Relaxed crystal structures

ZrSbAs (P4/mmm), relaxed in r2SCAN+rVV10:
{"group": "P4/mmm", "cell": {"a": 3.929, "c": 9.231}, "sites": [["Zr", "2g", 0, 0, 0.2915], ["Sb", "2h", 0.5, 0.5, 0.1532], ["As", "2e", 0, 0.5, 0.5]]}

ZrSbAs (Pnma), relaxed in r2SCAN+rVV10:
{"group": "Pnma", "cell": {"a": 7.1, "b": 3.879, "c": 9.309}, "sites": [["Zr", "4c", 0.2438, 0.25, 0.3383], ["Sb", "4c", 0.0755, 0.25, 0.6409], ["As", "4c", 0.1163, 0.25, 0.0415]]}

ZrSbAs (Pnma), relaxed in r2SCAN+rVV10:
{"group": "Pnma", "cell": {"a": 6.922, "b": 3.733, "c": 10.286}, "sites": [["Zr", "4c", 0.243, 0.25, 0.3243], ["As", "4c", 0.0563, 0.25, 0.674], ["Sb", "4c", 0.1503, 0.25, 0.0423]]}

ZrSbAs (Pnnm), relaxed in r2SCAN+rVV10:
{"group": "Pnnm", "cell": {"a": 14.389, "b": 9.751, "c": 3.712}, "sites": [["Zr", "4g", 0.2395, 0.0275, 0], ["Zr", "4g", 1.0115, 0.838, 0], ["As", "4g", 0.099, 0.0154, 0.5], ["Sb", "4g", 0.1616, 0.3363, 0], ["As", "4g", 0.2006, 0.7315, 0], ["Sb", "4g", 0.0623, 0.615, 0.5]]}

ZrSbAs (C2/m), relaxed in r2SCAN+rVV10:
{"group": "C2/m", "cell": {"a": 9.845, "b": 3.77, "c": 7.716, "beta": 111.26}, "sites": [["Zr", "4i", 0.1649, 0, 0.1587], ["As", "4i", 0.445, 0, 0.1367], ["Sb", "4i", 0.1536, 0, 0.5462]]}

ZrSbAs (Pnnm), relaxed in r2SCAN+rVV10:
{"group": "Pnnm", "cell": {"a": 14.263, "b": 9.933, "c": 3.729}, "sites": [["Zr", "4g", 0.2442, 0.0107, 0], ["Zr", "4g", 0.0002, 0.8373, 0], ["As", "4g", 0.1003, 0.0041, 0.5], ["As", "4g", 0.1629, 0.3346, 0], ["Sb", "4g", 0.2018, 0.7257, 0], ["Sb", "4g", 0.0563, 0.617, 0.5]]}

ZrSbAs (P4/nmm), relaxed in r2SCAN+rVV10:
{"group": "P4/nmm", "origin": 2, "cell": {"a": 3.892, "c": 8.458}, "sites": [["As", "2a", 0.75, 0.25, 0], ["Zr", "2c", 0.25, 0.25, 0.2476], ["Sb", "2c", 0.25, 0.25, 0.6165]]}

ZrSbAs (C2/m), relaxed in r2SCAN+rVV10:
{"group": "I2/m", "cell": {"a": 14.486, "b": 3.704, "c": 9.816, "beta": 94.5}, "sites": [["Zr", "4i", 0.2407, 0, 1.0078], ["Zr", "4i", 0.0076, 0, 0.1626], ["As", "4i", 0.0996, 0.5, 0.9964], ["Sb", "4i", 0.1726, 0, 0.6885], ["As", "4i", 0.1894, 0, 0.2925], ["Sb", "4i", 0.0578, 0.5, 0.3913]]}

ZrSbAs (P2/m), relaxed in r2SCAN+rVV10:
{"group": "P2/m", "cell": {"a": 6.514, "b": 3.932, "c": 67.813, "beta": 90.04}, "sites": [["Zr", "2m", 0.3383, 0, 0.022], ["Zr", "2n", 0.8382, 0.5, 0.022], ["Zr", "2m", 0.3385, 0, 0.0723], ["Zr", "2n", 0.8386, 0.5, 0.0723], ["Zr", "2m", 0.6631, 0, 0.1164], ["Zr", "2n", 0.1628, 0.5, 0.1163], ["Zr", "2m", 0.6628, 0, 0.1666], ["Zr", "2n", 0.1638, 0.5, 0.1666], ["Zr", "2m", 0.3382, 0, 0.2111], ["Zr", "2n", 0.8411, 0.5, 0.2107], ["Zr", "2m", 0.3468, 0, 0.2611], ["Zr", "2n", 0.831, 0.5, 0.2605], ["As", "1a", 0, 0, 0], ["As", "1e", 0.5, 0.5, 0], ["As", "2m", 0.6763, 0, 0.0472], ["As", "2n", 0.1763, 0.5, 0.0472], ["As", "2m", 0.0008, 0, 0.0943], ["As", "2n", 0.5008, 0.5, 0.0943], ["As", "2m", 0.3254, 0, 0.1415], ["As", "2n", 0.8251, 0.5, 0.1415], ["As", "2m", 0.0021, 0, 0.1886], ["As", "2n", 0.5011, 0.5, 0.1888], ["As", "2m", 0.6814, 0, 0.2358], ["As", "2n", 0.1749, 0.5, 0.236], ["As", "2n", 0.5004, 0.5, 0.2823], ["Sb", "2m", 0.0098, 0, 0.2885], ["Sb", "2n", -0.0026, 0.5, 0.3215], ["Sb", "2n", 0.5553, 0.5, 0.3251], ["Sb", "2m", 0.5333, 0, 0.356], ["Sb", "2m", 0.0852, 0, 0.3583], ["Sb", "2n", 0.0745, 0.5, 0.3904], ["Sb", "2n", 0.6347, 0.5, 0.3955], ["Sb", "2m", 0.621, 0, 0.4264], ["Sb", "2m", 0.1752, 0, 0.4302], ["Sb", "2n", 0.1704, 0.5, 0.4614], ["Sb", "2n", 0.7298, 0.5, 0.467], ["Sb", "2m", 0.7226, 0, 0.4979]]}

ZrSbAs (Cmcm), relaxed in r2SCAN+rVV10:
{"group": "Cmcm", "cell": {"a": 3.628, "b": 14.321, "c": 4.819}, "sites": [["Zr", "4c", 0, 0.0931, 0.25], ["Sb", "4c", 0, 0.7634, 0.25], ["As", "4c", 0, 0.4436, 0.25]]}

ZrSb2 (Pnnm), relaxed in r2SCAN+rVV10:
{"group": "Pnnm", "cell": {"a": 15.009, "b": 10.018, "c": 3.906}, "sites": [["Zr", "4g", 0.2491, 0.0202, 0], ["Zr", "4g", 1.007, 0.8311, 0], ["Sb", "4g", 0.1026, 0.0119, 0.5], ["Sb", "4g", 0.1585, 0.3374, 0], ["Sb", "4g", 0.198, 0.7293, 0], ["Sb", "4g", 0.0582, 0.616, 0.5]]}

ZrSbAs (Pnnm), relaxed in r2SCAN:
{"group": "Pnnm", "cell": {"a": 14.437, "b": 9.788, "c": 3.727}, "sites": [["Zr", "4g", 0.2396, 0.0273, 0], ["Zr", "4g", 0.0116, 0.8381, 0], ["As", "4g", 0.099, 0.0154, 0.5], ["Sb", "4g", 0.1623, 0.3358, 0], ["As", "4g", 0.2004, 0.7311, 0], ["Sb", "4g", 0.0623, 0.6153, 0.5]]}

ZrSbAs (P2/m), relaxed in r2SCAN:
{"group": "P2/m", "cell": {"a": 6.583, "b": 3.937, "c": 69.211, "beta": 88.14}, "sites": [["Zr", "2m", 0.3297, 0, 0.0215], ["Zr", "2n", 0.8296, 0.5, 0.0216], ["Zr", "2m", 0.3126, 0, 0.0709], ["Zr", "2n", 0.8128, 0.5, 0.0709], ["Zr", "2m", 0.6242, 0, 0.114], ["Zr", "2n", 0.1239, 0.5, 0.114], ["Zr", "2m", 0.6065, 0, 0.1633], ["Zr", "2n", 0.1081, 0.5, 0.1632], ["Zr", "2m", 0.264, 0, 0.2069], ["Zr", "2n", 0.7682, 0.5, 0.2064], ["Zr", "2m", 0.2587, 0, 0.256], ["Zr", "2n", 0.7382, 0.5, 0.2553], ["As", "1a", 0, 0, 0], ["As", "1e", 0.5, 0.5, 0], ["As", "2m", 0.6579, 0, 0.0462], ["As", "2n", 0.1579, 0.5, 0.0462], ["As", "2m", -0.0316, 0, 0.0925], ["As", "2n", 0.4684, 0.5, 0.0925], ["As", "2m", 0.2792, 0, 0.1386], ["As", "2n", 0.7787, 0.5, 0.1387], ["As", "2m", -0.0625, 0, 0.1848], ["As", "2n", 0.4362, 0.5, 0.1851], ["As", "2m", 0.5989, 0, 0.231], ["As", "2n", 0.0911, 0.5, 0.2314], ["As", "2n", 0.4039, 0.5, 0.2766], ["Sb", "2m", -0.0864, 0, 0.2829], ["Sb", "2n", -0.108, 0.5, 0.3143], ["Sb", "2n", 0.4561, 0.5, 0.3198], ["Sb", "2m", 0.4437, 0, 0.3499], ["Sb", "2m", 0.0004, 0, 0.3541], ["Sb", "2n", -0.0045, 0.5, 0.3845], ["Sb", "2n", 0.5606, 0.5, 0.3917], ["Sb", "2m", 0.5684, 0, 0.4215], ["Sb", "2m", 0.1308, 0, 0.4288], ["Sb", "2n", 0.1429, 0.5, 0.4586], ["Sb", "2n", 0.7067, 0.5, 0.4665], ["Sb", "2m", 0.7185, 0, 0.4961]]}
